Relaxed structures from a DFT study of the reaction O-Mo(NMe2)3* → O-Mo(NMe2)(NMeCH2)* + HNMe2 (hydrogen transfer between ligands; following O-H* + Mo(NMe2)4 → O-Mo(NMe2)3* + HNMe2; the grafted Mo is bonded to one O of the surface) on α-cristobalite SiO2(101) with 4.9 single silanols per nm²

They can include metastable forms and reference structures, such as a clean host or a free molecule. Learned potentials proposed many of the starting structures, and made any amorphous part.

A slab (C4H26MoN2O64Si32), relaxed in r2SCAN+rVV10 with the first 40 atoms held:
129
Lattice="12.8567 0 0 -2.0524 12.6918 0 0 0 25" pbc="T T F"
H 7.08 2.814 6
H 3.353 5.987 6
H -0.375 9.16 6
H 8.755 12.333 6
H 1.73 0.184 6.474
H 10.859 3.357 6.474
H 7.132 6.53 6.474
H 3.405 9.703 6.474
O 5.86 1.102 7.332
O 2.133 4.275 7.332
O 11.262 7.448 7.332
O 7.535 10.621 7.332
Si 6.589 2.542 7.355
Si 2.862 5.715 7.355
Si -0.866 8.888 7.355
Si 8.264 12.061 7.355
Si 2.254 0.294 7.843
O 9.266 0.518 7.774
Si 11.383 3.467 7.843
O 5.539 3.691 7.774
Si 7.656 6.64 7.843
O 1.812 6.864 7.774
Si 3.929 9.813 7.843
O 10.942 10.037 7.774
O 0 2.816 7.898
O 9.129 5.989 7.898
O 5.402 9.162 7.898
O 1.675 12.335 7.898
Si 5.232 0.017 8.345
O 2.383 1.84 8.29
Si 1.505 3.19 8.345
O 11.512 5.013 8.29
Si 10.634 6.363 8.345
O 7.785 8.186 8.29
Si 6.907 9.536 8.345
O 4.058 11.358 8.29
O 7.806 2.577 8.414
O 4.078 5.75 8.414
O 0.351 8.923 8.414
O 9.48 12.096 8.414
Si 5.379 4.891 8.849
Si 9.11 1.721 8.85
O 10.407 2.679 8.864
O 6.677 5.852 8.861
Si 1.65 8.062 8.851
O 2.95 9.023 8.863
Si 10.779 11.237 8.852
O -0.774 12.191 8.865
O 5.211 0.631 9.836
O 1.532 3.854 9.811
O 10.666 7.023 9.815
O 6.891 10.196 9.826
O 5.219 4.281 10.334
O 1.469 7.45 10.334
O 10.572 10.658 10.345
O 8.958 1.148 10.357
O 9.184 5.399 11.232
Si 4.569 0.488 11.308
O 0.131 2.187 11.252
Si 0.879 3.625 11.262
Si 9.993 6.801 11.257
O 5.427 8.6 11.286
Si 6.251 9.987 11.291
O 1.747 11.769 11.446
O 3.595 1.732 11.612
O -0.168 4.816 11.584
O 8.988 8.021 11.584
O 5.273 11.218 11.692
Si 9.48 1.413 11.87
Si 5.705 4.551 11.855
Si 1.956 7.686 11.861
Si 11.09 10.863 11.867
O 7.169 3.927 12.141
O 5.849 6.136 12.121
O 3.423 7.062 12.117
O -0.311 10.207 12.065
O 10.934 0.79 12.154
O 9.583 2.985 12.203
O 2.085 9.259 12.173
O -1.615 12.43 12.224
O 5.806 0.578 12.363
Si 12.497 1.13 12.384
O 2.035 3.695 12.384
Si 8.711 4.335 12.362
O 11.148 6.806 12.389
Si 4.964 7.465 12.355
O 7.434 9.994 12.396
Si 1.214 10.595 12.444
Si -0.383 5.94 12.732
Si 8.756 9.129 12.742
Si 5.063 12.431 12.735
Si 3.361 2.849 12.782
O 4.644 3.843 12.839
O 0.894 6.927 12.823
O 10.028 10.12 12.842
O 8.423 0.667 12.852
O 8.949 4.986 13.837
O -0.1 1.773 13.856
O 5.198 8.019 13.863
O 1.383 11.026 13.982
H 0.818 1.756 14.168
O 3.048 2.175 14.202
H 9.863 4.958 14.155
O -0.743 5.226 14.153
H 6.117 8.031 14.164
O 8.398 8.399 14.155
H 8.825 7.557 14.345
O 4.726 11.851 14.259
H -0.278 4.413 14.375
H 3.835 1.732 14.69
H 5.421 11.369 14.725
H 6.805 1.832 15.08
Mo 2.702 11.75 15.18
H 5.135 9.797 15.498
N 4.949 0.996 15.589
C 6.119 1.787 15.928
H 5.824 2.811 16.175
H 3.051 0.77 16.529
C 4.697 9.825 16.495
N 3.44 10.564 16.525
C 4.098 0.463 16.586
H 6.653 1.369 16.791
H 4.535 8.772 16.756
H 5.424 10.231 17.213
H 4.49 0.407 17.607
H 2.533 9.179 17.836
C 2.743 10.254 17.769
H 1.799 10.794 17.816
H 3.346 10.525 18.647

A slab (C4H26MoN2O64Si32), relaxed in r2SCAN+rVV10 with the first 40 atoms held:
129
Lattice="12.8567 0 0 -2.0524 12.6918 0 0 0 25" pbc="T T F"
H 7.08 2.814 6
H 3.353 5.987 6
H -0.375 9.16 6
H 8.755 12.333 6
H 1.73 0.184 6.474
H 10.859 3.357 6.474
H 7.132 6.53 6.474
H 3.405 9.703 6.474
O 5.86 1.102 7.332
O 2.133 4.275 7.332
O 11.262 7.448 7.332
O 7.535 10.621 7.332
Si 6.589 2.542 7.355
Si 2.862 5.715 7.355
Si -0.866 8.888 7.355
Si 8.264 12.061 7.355
Si 2.254 0.294 7.843
O 9.266 0.518 7.774
Si 11.383 3.467 7.843
O 5.539 3.691 7.774
Si 7.656 6.64 7.843
O 1.812 6.864 7.774
Si 3.929 9.813 7.843
O 10.942 10.037 7.774
O 0 2.816 7.898
O 9.129 5.989 7.898
O 5.402 9.162 7.898
O 1.675 12.335 7.898
Si 5.232 0.017 8.345
O 2.383 1.84 8.29
Si 1.505 3.19 8.345
O 11.512 5.013 8.29
Si 10.634 6.363 8.345
O 7.785 8.186 8.29
Si 6.907 9.536 8.345
O 4.058 11.358 8.29
O 7.806 2.577 8.414
O 4.078 5.75 8.414
O 0.351 8.923 8.414
O 9.48 12.096 8.414
Si 9.109 1.721 8.85
Si 5.379 4.892 8.849
O 10.407 2.679 8.864
O 6.678 5.851 8.862
Si 1.65 8.063 8.852
O 2.951 9.022 8.863
Si 10.779 11.237 8.852
O -0.775 12.192 8.864
O 5.22 0.637 9.837
O 1.526 3.846 9.815
O 10.663 7.02 9.816
O 6.907 10.187 9.826
O 5.211 4.29 10.337
O 1.468 7.459 10.338
O 10.566 10.658 10.344
O 8.952 1.148 10.355
O 9.177 5.395 11.23
Si 4.55 0.464 11.296
O 0.099 2.186 11.253
Si 0.863 3.616 11.262
Si 9.983 6.798 11.255
O 5.423 8.591 11.28
Si 6.246 9.981 11.28
O 1.708 11.75 11.363
O 3.582 1.711 11.618
O -0.174 4.815 11.581
O 8.975 8.017 11.58
O 5.267 11.22 11.636
Si 9.449 1.408 11.876
Si 5.69 4.554 11.862
Si 1.942 7.695 11.87
Si 11.075 10.863 11.87
O 7.154 3.934 12.147
O 5.826 6.136 12.149
O 3.41 7.076 12.134
O -0.328 10.209 12.074
O 10.903 0.785 12.172
O 9.559 2.979 12.213
O 2.065 9.266 12.194
O -1.641 12.431 12.226
O 5.748 0.504 12.398
Si 12.467 1.129 12.387
O 2.019 3.673 12.386
Si 8.698 4.336 12.364
O 11.136 6.802 12.39
Si 4.953 7.476 12.366
O 7.416 9.99 12.4
Si 1.202 10.617 12.422
Si -0.394 5.938 12.731
Si 8.741 9.123 12.74
Si 5.04 12.386 12.728
O 8.374 0.665 12.84
Si 3.35 2.834 12.779
O 4.629 3.831 12.837
O 0.88 6.927 12.824
O 10.01 10.117 12.841
O 8.94 4.996 13.836
O -0.123 1.777 13.857
O 5.195 8.052 13.867
O 1.389 11.131 13.924
H 9.855 4.97 14.15
O -0.751 5.217 14.15
H 0.797 1.759 14.163
O 3.026 2.175 14.207
H 6.118 8.072 14.155
O 8.382 8.388 14.151
O 4.73 11.745 14.22
H 8.792 7.534 14.325
H -0.306 4.387 14.351
H 3.77 1.73 14.728
H 5.454 11.287 14.657
Mo 2.553 11.733 15.356
H 6.73 1.709 15.452
H 4.933 9.797 15.714
N 4.805 0.957 15.781
C 5.945 1.747 16.21
H 5.654 2.794 16.345
H 2.809 0.834 16.535
C 3.826 0.467 16.684
C 4.441 9.741 16.683
N 3.198 10.499 16.7
H 4.244 8.676 16.852
H 6.352 1.381 17.16
H 5.129 10.081 17.468
H 4.116 0.389 17.737
H 2.176 9.063 17.862
C 2.412 10.135 17.873
H 1.481 10.697 17.896
H 2.968 10.341 18.798

A slab (C4H26MoN2O64Si32, net moment 2 μB), relaxed in r2SCAN+rVV10 with the first 40 atoms held:
129
Lattice="12.8567 0 0 -2.0524 12.6918 0 0 0 25" pbc="T T F"
H 7.08 2.814 6
H 3.353 5.987 6
H -0.375 9.16 6
H 8.755 12.333 6
H 1.73 0.184 6.474
H 10.859 3.357 6.474
H 7.132 6.53 6.474
H 3.405 9.703 6.474
O 5.86 1.102 7.332
O 2.133 4.275 7.332
O 11.262 7.448 7.332
O 7.535 10.621 7.332
Si 6.589 2.542 7.355
Si 2.862 5.715 7.355
Si -0.866 8.888 7.355
Si 8.264 12.061 7.355
Si 2.254 0.294 7.843
O 9.266 0.518 7.774
Si 11.383 3.467 7.843
O 5.539 3.691 7.774
Si 7.656 6.64 7.843
O 1.812 6.864 7.774
Si 3.929 9.813 7.843
O 10.942 10.037 7.774
O 0 2.816 7.898
O 9.129 5.989 7.898
O 5.402 9.162 7.898
O 1.675 12.335 7.898
Si 5.232 0.017 8.345
O 2.383 1.84 8.29
Si 1.505 3.19 8.345
O 11.512 5.013 8.29
Si 10.634 6.363 8.345
O 7.785 8.186 8.29
Si 6.907 9.536 8.345
O 4.058 11.358 8.29
O 7.806 2.577 8.414
O 4.078 5.75 8.414
O 0.351 8.923 8.414
O 9.48 12.096 8.414
Si 5.378 4.891 8.85
Si 9.109 1.721 8.85
O 10.407 2.679 8.864
O 6.678 5.85 8.862
Si 1.651 8.063 8.853
O 2.952 9.021 8.863
Si 10.778 11.237 8.852
O -0.775 12.192 8.864
O 5.222 0.644 9.836
O 1.524 3.846 9.815
O 10.66 7.019 9.818
O 6.913 10.18 9.827
O 5.206 4.291 10.339
O 1.471 7.465 10.342
O 10.559 10.66 10.344
O 8.952 1.149 10.355
O 9.173 5.39 11.229
Si 4.549 0.454 11.292
O 0.093 2.184 11.251
Si 0.859 3.613 11.259
Si 9.978 6.794 11.255
O 5.422 8.587 11.281
Si 6.243 9.979 11.276
O 1.7 11.742 11.325
O 3.577 1.698 11.626
O -0.178 4.813 11.579
O 8.968 8.011 11.582
O 5.265 11.221 11.612
Si 9.438 1.404 11.88
Si 5.681 4.551 11.865
Si 1.936 7.701 11.877
Si 11.068 10.863 11.869
O 7.146 3.935 12.15
O -0.334 10.211 12.068
O 10.895 0.787 12.179
O 9.548 2.976 12.221
O 5.813 6.132 12.157
O 3.403 7.086 12.154
O 2.054 9.27 12.212
O -1.651 12.431 12.231
O 5.735 0.48 12.404
Si 12.459 1.13 12.388
O 2.016 3.67 12.382
Si 8.69 4.335 12.365
O 11.13 6.798 12.391
Si 4.949 7.478 12.373
O 7.41 9.988 12.401
Si 1.196 10.63 12.407
Si -0.399 5.934 12.73
Si 8.735 9.121 12.739
Si 5.033 12.365 12.73
O 8.361 0.657 12.836
Si 3.343 2.826 12.779
O 4.623 3.82 12.84
O 0.872 6.927 12.826
O 10.005 10.113 12.84
O 8.932 5.002 13.835
O -0.125 1.785 13.855
O 5.203 8.056 13.872
O 1.385 11.19 13.888
H 9.848 4.977 14.147
O -0.752 5.207 14.148
H 6.13 8.087 14.147
H 0.798 1.775 14.152
O 2.994 2.179 14.21
O 8.378 8.383 14.151
O 4.738 11.7 14.204
H -0.328 4.361 14.327
H 8.767 7.515 14.305
H 5.478 11.26 14.633
H 3.697 1.707 14.754
Mo 2.375 11.673 15.491
H 6.588 1.593 15.727
H 4.636 9.702 15.704
N 4.626 0.894 15.909
C 5.741 1.675 16.411
H 2.573 0.829 16.529
H 5.463 2.731 16.485
C 3.569 0.44 16.741
C 4.185 9.589 16.687
H 3.931 8.527 16.788
N 2.995 10.414 16.818
H 6.052 1.332 17.405
H 4.923 9.835 17.462
H 3.792 0.361 17.811
H 1.942 9.006 17.981
C 2.238 10.062 18.01
H 1.342 10.673 18.091
H 2.848 10.211 18.911

A slab (C4H26MoN2O64Si32), relaxed in r2SCAN+rVV10 with the first 40 atoms held:
129
Lattice="12.8567 0 0 -2.0524 12.6918 0 0 0 25" pbc="T T F"
H 7.08 2.814 6
H 3.353 5.987 6
H -0.375 9.16 6
H 8.755 12.333 6
H 1.73 0.184 6.474
H 10.859 3.357 6.474
H 7.132 6.53 6.474
H 3.405 9.703 6.474
O 5.86 1.102 7.332
O 2.133 4.275 7.332
O 11.262 7.448 7.332
O 7.535 10.621 7.332
Si 6.589 2.542 7.355
Si 2.862 5.715 7.355
Si -0.866 8.888 7.355
Si 8.264 12.061 7.355
Si 2.254 0.294 7.843
O 9.266 0.518 7.774
Si 11.383 3.467 7.843
O 5.539 3.691 7.774
Si 7.656 6.64 7.843
O 1.812 6.864 7.774
Si 3.929 9.813 7.843
O 10.942 10.037 7.774
O 0 2.816 7.898
O 9.129 5.989 7.898
O 5.402 9.162 7.898
O 1.675 12.335 7.898
Si 5.232 0.017 8.345
O 2.383 1.84 8.29
Si 1.505 3.19 8.345
O 11.512 5.013 8.29
Si 10.634 6.363 8.345
O 7.785 8.186 8.29
Si 6.907 9.536 8.345
O 4.058 11.358 8.29
O 7.806 2.577 8.414
O 4.078 5.75 8.414
O 0.351 8.923 8.414
O 9.48 12.096 8.414
Si 9.109 1.721 8.849
O 10.408 2.678 8.864
Si 5.378 4.893 8.854
O 6.68 5.849 8.863
Si 1.65 8.065 8.856
O 2.953 9.021 8.863
Si 10.775 11.236 8.85
O -0.775 12.188 8.865
O 5.25 0.637 9.839
O 1.526 3.823 9.827
O 10.661 7.009 9.821
O 6.929 10.184 9.823
O 10.52 10.654 10.333
O 8.94 1.146 10.351
O 5.197 4.326 10.357
O 1.467 7.49 10.355
O 9.2 5.34 11.221
O 5.474 8.504 11.214
O 1.705 11.682 11.237
Si 4.556 0.394 11.276
O 0.089 2.149 11.251
Si 0.867 3.571 11.274
Si 9.99 6.755 11.259
Si 6.267 9.912 11.261
O 3.588 1.63 11.631
O -0.158 4.776 11.607
O 8.965 7.954 11.598
O 5.249 11.115 11.63
Si 9.423 1.373 11.88
Si 5.668 4.536 11.894
Si 1.928 7.71 11.896
Si 11.039 10.835 11.856
O -0.359 10.175 12.001
O 7.143 3.928 12.143
O 3.406 7.112 12.148
O 10.88 0.754 12.164
O -1.668 12.396 12.237
O 9.526 2.936 12.259
O 5.782 6.102 12.275
O 2.025 9.273 12.274
O 5.722 0.365 12.417
Si 12.443 1.097 12.387
O 2.025 3.596 12.399
Si 8.689 4.311 12.37
O 11.145 6.765 12.389
Si 4.953 7.483 12.373
O 7.417 9.934 12.396
Si 1.149 10.633 12.359
Si -0.386 5.906 12.746
Si 5.045 12.277 12.724
O 8.339 0.601 12.81
Si 3.351 2.75 12.789
O 4.625 3.752 12.843
O 0.883 6.902 12.833
Si 8.738 9.069 12.752
O 10.003 10.068 12.838
O 8.924 5.004 13.828
O 5.205 8.207 13.814
O 1.267 11.335 13.798
O -0.155 1.75 13.855
H 0.755 1.697 14.183
O 3.017 2.079 14.215
H 9.831 4.957 14.165
O -0.747 5.197 14.168
H 6.103 8.128 14.166
O 8.382 8.343 14.166
H 5.044 10.634 14.245
O 4.827 11.58 14.217
H 8.754 7.468 14.324
H -0.31 4.365 14.377
H 6.546 1.417 14.631
H 3.674 1.481 14.662
Mo 2.704 11.55 15.076
C 6.007 1.643 15.548
H 5.63 2.67 15.459
N 4.908 0.701 15.78
H 5.601 10.032 16.161
N 3.496 10.181 16.181
H 6.721 1.624 16.381
C 4.752 9.905 16.836
H 3.8 2.149 16.86
H 1.509 9.86 16.892
C 2.343 10.566 16.886
C 4.178 1.125 16.98
H 3.333 0.461 17.159
H 4.77 8.871 17.197
H 4.903 10.567 17.699
H 2.488 11.086 17.843
H 4.825 1.116 17.865

A slab (C4H26MoN2O64Si32), relaxed in r2SCAN+rVV10 with the first 40 atoms held:
129
Lattice="12.8567 0 0 -2.0524 12.6918 0 0 0 25" pbc="T T F"
H 7.08 2.814 6
H 3.353 5.987 6
H -0.375 9.16 6
H 8.755 12.333 6
H 1.73 0.184 6.474
H 10.859 3.357 6.474
H 7.132 6.53 6.474
H 3.405 9.703 6.474
O 5.86 1.102 7.332
O 2.133 4.275 7.332
O 11.262 7.448 7.332
O 7.535 10.621 7.332
Si 6.589 2.542 7.355
Si 2.862 5.715 7.355
Si -0.866 8.888 7.355
Si 8.264 12.061 7.355
Si 2.254 0.294 7.843
O 9.266 0.518 7.774
Si 11.383 3.467 7.843
O 5.539 3.691 7.774
Si 7.656 6.64 7.843
O 1.812 6.864 7.774
Si 3.929 9.813 7.843
O 10.942 10.037 7.774
O 0 2.816 7.898
O 9.129 5.989 7.898
O 5.402 9.162 7.898
O 1.675 12.335 7.898
Si 5.232 0.017 8.345
O 2.383 1.84 8.29
Si 1.505 3.19 8.345
O 11.512 5.013 8.29
Si 10.634 6.363 8.345
O 7.785 8.186 8.29
Si 6.907 9.536 8.345
O 4.058 11.358 8.29
O 7.806 2.577 8.414
O 4.078 5.75 8.414
O 0.351 8.923 8.414
O 9.48 12.096 8.414
Si 9.107 1.719 8.852
O 10.407 2.677 8.865
Si 5.379 4.894 8.855
O 6.681 5.849 8.863
Si 1.65 8.065 8.854
O 2.953 9.02 8.863
Si 10.778 11.237 8.853
O -0.776 12.192 8.864
O 5.232 0.649 9.832
O 1.521 3.833 9.822
O 10.65 7.004 9.825
O 6.941 10.185 9.819
O 10.563 10.656 10.343
O 8.93 1.144 10.354
O 5.199 4.34 10.363
O 1.461 7.486 10.35
O 0.062 2.176 11.247
O 5.46 8.522 11.209
Si 6.254 9.932 11.247
Si 4.552 0.429 11.28
Si 0.845 3.595 11.262
O 9.188 5.352 11.251
Si 9.976 6.768 11.265
O 1.7 11.718 11.275
O 3.58 1.668 11.626
O -0.175 4.806 11.585
O 8.957 7.977 11.596
O 5.229 11.141 11.567
Si 9.4 1.363 11.89
Si 5.659 4.562 11.902
Si 1.921 7.718 11.887
Si 11.056 10.86 11.874
O 3.397 7.111 12.143
O -0.341 10.223 12.089
O 10.866 0.762 12.169
O 7.125 3.947 12.172
O 2.039 9.281 12.249
O -1.674 12.428 12.238
O 9.493 2.928 12.266
O 5.779 6.129 12.281
O 5.738 0.433 12.394
Si 12.425 1.122 12.385
O 1.999 3.627 12.391
Si 8.676 4.313 12.393
O 11.133 6.788 12.396
Si 4.939 7.504 12.367
O 7.398 9.957 12.389
Si 1.19 10.654 12.406
Si -0.397 5.925 12.738
Si 8.726 9.099 12.743
Si 5.016 12.269 12.7
O 8.333 0.57 12.824
Si 3.33 2.788 12.778
O 4.6 3.793 12.849
O 0.872 6.921 12.831
O 9.992 10.097 12.832
O -0.173 1.785 13.85
O 5.17 8.243 13.809
O 8.921 4.984 13.859
O 1.4 11.295 13.853
O 4.723 11.512 14.137
H 0.739 1.74 14.172
O 2.98 2.125 14.206
H 9.836 4.958 14.175
O -0.75 5.197 14.154
H 6.073 8.187 14.155
O 8.365 8.379 14.16
H 4.916 10.562 14.161
H -0.331 4.349 14.334
H 8.756 7.516 14.334
H 3.642 1.573 14.695
H 6.63 1.253 14.905
H 5.69 2.699 15.29
Mo 2.576 11.681 15.373
C 5.989 1.708 15.657
N 4.815 0.877 15.928
H 5.423 10.091 16.432
N 3.358 10.403 16.546
H 6.586 1.855 16.565
H 3.756 2.481 16.813
C 4.048 1.448 17.037
C 4.598 9.98 17.139
H 3.147 0.862 17.214
C 2.182 10.771 17.23
H 1.379 10.032 17.276
H 4.543 8.928 17.437
H 4.643 1.461 17.958
H 4.828 10.574 18.032
H 2.3 11.349 18.155

A slab (C4H26MoN2O64Si32, net moment 2 μB), relaxed in r2SCAN+rVV10 with the first 40 atoms held:
129
Lattice="12.8567 0 0 -2.0524 12.6918 0 0 0 25" pbc="T T F"
H 7.08 2.814 6
H 3.353 5.987 6
H -0.375 9.16 6
H 8.755 12.333 6
H 1.73 0.184 6.474
H 10.859 3.357 6.474
H 7.132 6.53 6.474
H 3.405 9.703 6.474
O 5.86 1.102 7.332
O 2.133 4.275 7.332
O 11.262 7.448 7.332
O 7.535 10.621 7.332
Si 6.589 2.542 7.355
Si 2.862 5.715 7.355
Si -0.866 8.888 7.355
Si 8.264 12.061 7.355
Si 2.254 0.294 7.843
O 9.266 0.518 7.774
Si 11.383 3.467 7.843
O 5.539 3.691 7.774
Si 7.656 6.64 7.843
O 1.812 6.864 7.774
Si 3.929 9.813 7.843
O 10.942 10.037 7.774
O 0 2.816 7.898
O 9.129 5.989 7.898
O 5.402 9.162 7.898
O 1.675 12.335 7.898
Si 5.232 0.017 8.345
O 2.383 1.84 8.29
Si 1.505 3.19 8.345
O 11.512 5.013 8.29
Si 10.634 6.363 8.345
O 7.785 8.186 8.29
Si 6.907 9.536 8.345
O 4.058 11.358 8.29
O 7.806 2.577 8.414
O 4.078 5.75 8.414
O 0.351 8.923 8.414
O 9.48 12.096 8.414
Si 9.107 1.719 8.853
O 10.407 2.677 8.864
Si 5.378 4.894 8.855
O 6.681 5.849 8.863
Si 1.65 8.064 8.854
O 2.953 9.02 8.863
Si 10.779 11.237 8.853
O -0.776 12.193 8.863
O 5.227 0.652 9.832
O 1.52 3.836 9.819
O 10.65 7.004 9.824
O 6.943 10.183 9.819
O 1.461 7.48 10.348
O 10.569 10.659 10.346
O 8.93 1.145 10.355
O 5.198 4.339 10.363
O 0.063 2.177 11.243
O 9.186 5.354 11.249
O 5.456 8.527 11.213
Si 6.253 9.936 11.246
Si 4.553 0.433 11.283
Si 0.842 3.598 11.258
Si 9.975 6.77 11.264
O 1.702 11.721 11.277
O 3.578 1.668 11.638
O -0.181 4.807 11.58
O 8.957 7.98 11.594
O 5.231 11.149 11.558
Si 9.397 1.364 11.892
Si 5.658 4.564 11.901
Si 1.921 7.714 11.885
Si 11.061 10.863 11.878
O 3.396 7.107 12.144
O -0.336 10.23 12.099
O 10.866 0.766 12.169
O 7.124 3.949 12.174
O 2.04 9.277 12.241
O -1.675 12.432 12.242
O 9.492 2.93 12.266
O 5.78 6.132 12.277
O 5.742 0.442 12.394
Si 12.424 1.126 12.383
O 1.998 3.637 12.384
Si 8.676 4.316 12.391
O 11.131 6.79 12.396
Si 4.937 7.505 12.367
O 7.397 9.96 12.389
Si 1.2 10.654 12.411
Si -0.4 5.924 12.735
Si 8.726 9.103 12.741
Si 5.015 12.267 12.701
O 8.332 0.572 12.826
Si 3.326 2.798 12.78
O 0.87 6.919 12.829
O 9.994 10.098 12.832
O 4.6 3.798 12.852
O -0.174 1.798 13.846
O 5.167 8.236 13.814
O 8.923 4.99 13.856
O 1.43 11.284 13.854
O -0.749 5.191 14.15
H 6.075 8.194 14.149
O 4.719 11.511 14.131
H 0.739 1.759 14.166
O 2.96 2.154 14.214
H 9.839 4.965 14.169
O 8.365 8.38 14.157
H 4.899 10.56 14.159
H -0.348 4.33 14.312
H 8.753 7.514 14.326
H 3.615 1.622 14.732
H 6.542 1.283 14.922
H 5.67 2.744 15.396
Mo 2.484 11.737 15.449
C 5.946 1.731 15.715
N 4.753 0.934 15.993
H 6.577 1.818 16.608
H 5.238 10.015 16.553
N 3.196 10.428 16.611
H 3.693 2.529 16.884
C 4.001 1.502 17.112
C 4.372 9.844 17.194
H 1.182 9.945 17.179
C 1.957 10.714 17.22
H 3.109 0.908 17.308
H 4.247 8.764 17.324
H 4.613 1.528 18.022
H 4.577 10.284 18.177
H 1.985 11.254 18.174
